Relaxed surfaces of LaNb8O14 (Pbam)

Miller indices refer to the conventional cell with roughly a = 9.3 Å, b = 10.4 Å, c = 6.0 Å. A slab's termination, or an adsorbate's site, needn't be the most stable one. Unless it was free, the lattice is the bulk crystal's, which may come from another functional.

A (110) slab with C added as an adsorbate (CLa4Nb32O56), relaxed in RPBE with the first 70 atoms held:
93
Lattice="6.0379 0 0 0 13.968 0 0 0 29.5211" pbc="T T F"
O 3.019 5.525 5.735
La 0 4.281 6.93
O 3.019 8.542 6.971
Nb 3.019 6.658 7.136
O 0 8.892 7.166
O 1.329 2.608 7.613
O 4.709 2.608 7.613
Nb 0 1.033 8.1
O 1.41 6.511 8.163
O 4.628 6.511 8.163
O 1.54 13.583 8.295
O 4.498 13.583 8.295
Nb 1.355 8.784 8.571
Nb 4.683 8.784 8.571
Nb 3.019 12.205 8.636
O 1.58 10.808 8.812
O 4.458 10.808 8.812
O 0 4.379 9.253
Nb 1.392 2.916 9.7
Nb 4.646 2.916 9.7
O 3.019 4.384 9.681
Nb 0 6.518 9.728
O 3.019 1.547 10.04
O 3.019 8.531 10.04
Nb 1.392 0.179 10.38
Nb 4.646 0.179 10.38
Nb 0 10.545 10.352
O 3.019 12.679 10.399
O 0 12.705 10.899
O 1.457 6.238 11.297
O 4.581 6.238 11.297
Nb 1.392 8.346 11.438
Nb 4.646 8.346 11.438
Nb 3.019 4.863 11.568
O 1.476 3.541 11.767
O 4.561 3.541 11.767
O 1.476 10.469 11.829
O 4.561 10.469 11.829
Nb 0 2.082 12.006
O 1.457 0.554 12.459
O 4.581 0.554 12.459
O 0 7.991 12.928
O 3.019 8.491 12.899
Nb 3.019 10.419 13.165
La 0 5.428 13.511
O 3.019 5.428 13.511
La 0 12.412 13.511
O 3.019 12.412 13.511
Nb 3.019 0.438 13.856
O 3.019 2.366 14.122
O 0 2.866 14.093
O 1.457 10.302 14.562
O 4.581 10.302 14.562
Nb 0 8.775 15.015
O 1.476 0.387 15.192
O 4.561 0.387 15.192
O 1.476 7.316 15.254
O 4.561 7.316 15.254
Nb 3.019 5.994 15.453
Nb 1.392 2.511 15.583
Nb 4.646 2.511 15.583
O 1.457 4.619 15.725
O 4.581 4.619 15.725
O 0 12.119 16.122
Nb 1.392 10.678 16.641
Nb 4.646 10.678 16.641
O 3.019 12.145 16.622
Nb 0 0.312 16.669
O 3.019 2.325 16.981
O 3.019 9.309 16.981
Nb 0.001 4.34 17.254
Nb 1.403 7.929 17.421
Nb 4.633 7.924 17.411
O 3.014 6.288 17.559
O 0.002 6.463 17.593
O 4.563 0.064 18.125
O 1.425 0.029 18.265
Nb 1.391 2.147 18.419
Nb 4.608 2.173 18.388
Nb 2.931 12.567 18.572
O 4.582 11.342 18.699
O 1.404 4.226 18.804
O 4.621 4.252 18.796
O 1.437 11.329 18.825
Nb 6.024 9.668 18.969
Nb 3.013 5.134 19.298
O 1.421 8.372 19.32
O 4.599 8.377 19.312
O 5.986 1.688 19.837
La 5.709 13.323 20.041
O 3.437 13.151 20.336
O 2.995 4.113 21.284
C 3.055 5.329 21.476

A (110) slab with C added as an adsorbate (CLa4Nb32O56), relaxed in RPBE with the first 70 atoms held:
93
Lattice="6.0379 0 0 0 13.968 0 0 0 29.5211" pbc="T T F"
O 3.019 5.525 5.735
La 0 4.281 6.93
O 3.019 8.542 6.971
Nb 3.019 6.658 7.136
O 0 8.892 7.166
O 1.329 2.608 7.613
O 4.709 2.608 7.613
Nb 0 1.033 8.1
O 1.41 6.511 8.163
O 4.628 6.511 8.163
O 1.54 13.583 8.295
O 4.498 13.583 8.295
Nb 1.355 8.784 8.571
Nb 4.683 8.784 8.571
Nb 3.019 12.205 8.636
O 1.58 10.808 8.812
O 4.458 10.808 8.812
O 0 4.379 9.253
Nb 1.392 2.916 9.7
Nb 4.646 2.916 9.7
O 3.019 4.384 9.681
Nb 0 6.518 9.728
O 3.019 1.547 10.04
O 3.019 8.531 10.04
Nb 1.392 0.179 10.38
Nb 4.646 0.179 10.38
Nb 0 10.545 10.352
O 3.019 12.679 10.399
O 0 12.705 10.899
O 1.457 6.238 11.297
O 4.581 6.238 11.297
Nb 1.392 8.346 11.438
Nb 4.646 8.346 11.438
Nb 3.019 4.863 11.568
O 1.476 3.541 11.767
O 4.561 3.541 11.767
O 1.476 10.469 11.829
O 4.561 10.469 11.829
Nb 0 2.082 12.006
O 1.457 0.554 12.459
O 4.581 0.554 12.459
O 0 7.991 12.928
O 3.019 8.491 12.899
Nb 3.019 10.419 13.165
La 0 5.428 13.511
O 3.019 5.428 13.511
La 0 12.412 13.511
O 3.019 12.412 13.511
Nb 3.019 0.438 13.856
O 3.019 2.366 14.122
O 0 2.866 14.093
O 1.457 10.302 14.562
O 4.581 10.302 14.562
Nb 0 8.775 15.015
O 1.476 0.387 15.192
O 4.561 0.387 15.192
O 1.476 7.316 15.254
O 4.561 7.316 15.254
Nb 3.019 5.994 15.453
Nb 1.392 2.511 15.583
Nb 4.646 2.511 15.583
O 1.457 4.619 15.725
O 4.581 4.619 15.725
O 0 12.119 16.122
Nb 1.392 10.678 16.641
Nb 4.646 10.678 16.641
O 3.019 12.145 16.622
Nb 0 0.312 16.669
O 3.019 2.325 16.981
O 3.019 9.309 16.981
Nb 6.036 4.363 17.327
O 3.022 6.41 17.392
Nb 1.422 7.911 17.429
Nb 4.62 7.919 17.438
O 6.036 6.485 17.586
O 1.474 0.048 18.136
O 4.604 0.008 18.253
Nb 4.66 2.134 18.43
Nb 1.41 2.161 18.396
Nb 3.114 12.537 18.584
O 1.458 11.341 18.679
O 1.375 4.241 18.791
O 4.684 4.219 18.809
O 4.601 11.325 18.828
Nb 0.021 9.676 18.999
O 1.461 8.421 19.302
O 4.606 8.423 19.311
O 0.041 1.678 19.843
O 3.026 2.28 19.86
Nb 3.023 4.267 19.916
La 0.359 13.359 20.098
O 2.605 13.07 20.348
C 3.021 4.859 21.679

A (110) slab with C added as an adsorbate (CLa4Nb32O56), relaxed in RPBE with the first 70 atoms held:
93
Lattice="6.0379 0 0 0 13.968 0 0 0 29.5211" pbc="T T F"
O 3.019 13.145 6.659
O 3.019 2.325 6.837
La 0 13.298 7.045
O 0 1.672 7.147
Nb 3.019 4.118 7.275
O 1.434 8.371 7.765
O 4.604 8.371 7.765
Nb 0 9.617 8.037
O 1.356 4.295 8.157
O 4.682 4.295 8.157
O 1.421 11.346 8.221
O 4.617 11.346 8.221
Nb 3.019 12.472 8.381
Nb 1.411 2.132 8.58
Nb 4.627 2.132 8.58
O 1.425 0.037 8.804
O 4.613 0.037 8.804
O 0 6.462 9.508
Nb 0 4.338 9.728
O 3.019 6.473 9.681
Nb 1.392 7.941 9.7
Nb 4.646 7.941 9.7
O 3.019 2.325 10.04
O 3.019 9.309 10.04
Nb 0 0.312 10.352
Nb 1.392 10.678 10.38
Nb 4.646 10.678 10.38
O 3.019 12.145 10.399
O 0 12.119 10.899
O 1.457 4.619 11.297
O 4.581 4.619 11.297
Nb 1.392 2.511 11.438
Nb 4.646 2.511 11.438
Nb 3.019 5.994 11.568
O 1.476 0.387 11.829
O 4.561 0.387 11.829
O 1.476 7.316 11.767
O 4.561 7.316 11.767
Nb 0 8.775 12.006
O 1.457 10.302 12.459
O 4.581 10.302 12.459
O 3.019 2.366 12.899
O 0 2.866 12.928
Nb 3.019 0.438 13.165
La 0 5.428 13.511
O 3.019 5.428 13.511
La 0 12.412 13.511
O 3.019 12.412 13.511
Nb 3.019 10.419 13.856
O 0 7.991 14.093
O 3.019 8.491 14.122
O 1.457 0.554 14.562
O 4.581 0.554 14.562
Nb 0 2.082 15.015
O 1.476 10.469 15.192
O 4.561 10.469 15.192
O 1.476 3.541 15.254
O 4.561 3.541 15.254
Nb 3.019 4.863 15.453
Nb 1.392 8.346 15.583
Nb 4.646 8.346 15.583
O 1.457 6.238 15.725
O 4.581 6.238 15.725
O 0 12.705 16.122
Nb 1.392 0.179 16.641
Nb 4.646 0.179 16.641
O 3.019 12.679 16.622
Nb 0 10.545 16.669
O 3.019 1.547 16.981
O 3.019 8.531 16.981
Nb 6.026 6.527 17.213
Nb 1.413 2.875 17.31
Nb 4.629 2.915 17.333
O 3.011 4.398 17.378
O 0.033 4.374 17.724
O 1.568 10.801 18.131
O 4.561 10.76 18.213
Nb 1.374 8.796 18.421
Nb 4.712 8.734 18.463
Nb 3.134 12.107 18.458
O 1.448 6.534 18.686
O 4.514 13.587 18.709
Nb 5.933 1.121 18.941
O 4.645 6.478 18.895
O 1.466 13.616 18.924
O 1.369 2.592 19.375
O 4.723 2.693 19.414
Nb 2.949 6.614 19.819
O 0.03 8.84 19.847
C 1.905 12.97 19.992
La 0.256 4.364 20.076
O 3.003 8.474 20.053
O 2.377 5.426 21.101
